Relaxed structures from a DFT study of rutile TiO2 with 2 Al for Ti and 1 O vacancy in 16 formula units; lowest arrangement found, (001) film at 0% biaxial strain

They can include metastable forms, forms that only their symmetry keeps from distorting, and reference structures, such as a clean host or a free molecule. Many lattices were held, and may come from another functional. Learned potentials proposed many of the starting structures, and made any amorphous part.

A crystal, started in the rutile structure (Al2Ti14O31), relaxed in PBEsol while clamped as a (001) film:
{"group": "Cm", "cell": {"a": 11.732, "b": 12.827, "c": 8.785, "beta": 131.88}, "sites": [["Al", "2a", 0.123, 0, 0.4887], ["Al", "2a", 0.3659, 0, 0.4887], ["O", "2a", 0.0892, 0.5, 0.7049], ["O", "2a", 0.1163, 0, 0.7052], ["O", "2a", 0.1495, 0, 0.2987], ["O", "2a", 0.3369, 0, 0.6734], ["O", "2a", 0.3404, 0.5, 0.68], ["O", "2a", 0.4059, 0, 0.3145], ["O", "2a", 0.4088, 0.5, 0.3141], ["O", "4b", 0.0952, 0.2468, 0.1906], ["O", "4b", 0.1227, 0.3509, 0.4932], ["O", "4b", 0.1227, 0.1505, 0.4946], ["O", "4b", 0.125, 0.0967, 0.9955], ["O", "4b", 0.1251, 0.4035, 0.0108], ["O", "4b", 0.15, 0.2499, 0.8002], ["O", "4b", 0.3454, 0.2501, 0.191], ["O", "4b", 0.3705, 0.4033, 0.9951], ["O", "4b", 0.3714, 0.3512, 0.4924], ["O", "4b", 0.3723, 0.1509, 0.4945], ["O", "4b", 0.3859, 0.0966, 0.0108], ["O", "4b", 0.4001, 0.2494, 0.8003], ["Ti", "2a", 0.0094, 0, 0.019], ["Ti", "2a", 0.1312, 0.5, 0.5477], ["Ti", "2a", 0.2614, 0.5, 0.0326], ["Ti", "2a", 0.2709, 0, 0.0325], ["Ti", "2a", 0.4171, 0.5, 0.5481], ["Ti", "2a", 0.4715, 0, 0.9432], ["Ti", "4b", 0.1179, 0.2481, 0.9951], ["Ti", "4b", 0.2413, 0.2455, 0.4934], ["Ti", "4b", 0.3686, 0.2518, 0.9959], ["Ti", "4b", 0.4915, 0.2499, 0.494]]}

A crystal, started in the rutile structure (Al2Ti14O31), relaxed in r2SCAN+rVV10 while clamped as a (001) film:
{"group": "Fmm2", "cell": {"a": 11.763, "b": 12.798, "c": 13.044}, "sites": [["Al", "8d", 0.1212, 0, 0.7566], ["O", "4a", 0, 0, 0.1607], ["O", "4a", 0, 0, 0.6645], ["O", "4a", 0, 0, 0.8515], ["O", "8b", 0.25, 0.25, 0.1012], ["O", "8b", 0.25, 0.25, 0.4059], ["O", "8c", 0, 0.2461, 0.906], ["O", "8c", 0, 0.2491, 0.6011], ["O", "8d", 0.2363, 0, 0.649], ["O", "8d", 0.2472, 0, 0.8441], ["O", "16e", 0.1195, 0.0966, 0.4952], ["O", "16e", 0.1245, 0.149, 0.2552], ["O", "16e", 0.1248, 0.1505, 0.7538], ["O", "16e", 0.1271, 0.0968, 0.0039], ["Ti", "4a", 0, 0, 0.5293], ["Ti", "4a", 0, 0, 0.9918], ["Ti", "8b", 0.25, 0.25, 0.2549], ["Ti", "8c", 0, 0.2447, 0.7551], ["Ti", "8d", 0.1427, 0, 0.2274], ["Ti", "8d", 0.2454, 0, 0.485], ["Ti", "16e", 0.1248, 0.2482, 0.0039]]}

A crystal, started in the rutile structure (Al2Ti14O31), relaxed in LDA while clamped as a (001) film:
{"group": "Fmm2", "cell": {"a": 11.649, "b": 12.712, "c": 12.948}, "sites": [["Al", "8d", 0.1213, 0, 0.757], ["O", "4a", 0, 0, 0.1604], ["O", "4a", 0, 0, 0.6643], ["O", "4a", 0, 0, 0.8524], ["O", "8b", 0.25, 0.25, 0.1014], ["O", "8b", 0.25, 0.25, 0.4058], ["O", "8c", 0, 0.2465, 0.906], ["O", "8c", 0, 0.2494, 0.6014], ["O", "8d", 0.2359, 0, 0.6481], ["O", "8d", 0.2486, 0, 0.8441], ["O", "16e", 0.1195, 0.0969, 0.4955], ["O", "16e", 0.1244, 0.1489, 0.2549], ["O", "16e", 0.1249, 0.1506, 0.7541], ["O", "16e", 0.1273, 0.0969, 0.004], ["Ti", "4a", 0, 0, 0.5289], ["Ti", "4a", 0, 0, 0.993], ["Ti", "8b", 0.25, 0.25, 0.2543], ["Ti", "8c", 0, 0.2453, 0.7545], ["Ti", "8d", 0.143, 0, 0.2273], ["Ti", "8d", 0.2456, 0, 0.4857], ["Ti", "16e", 0.1248, 0.2485, 0.0036]]}
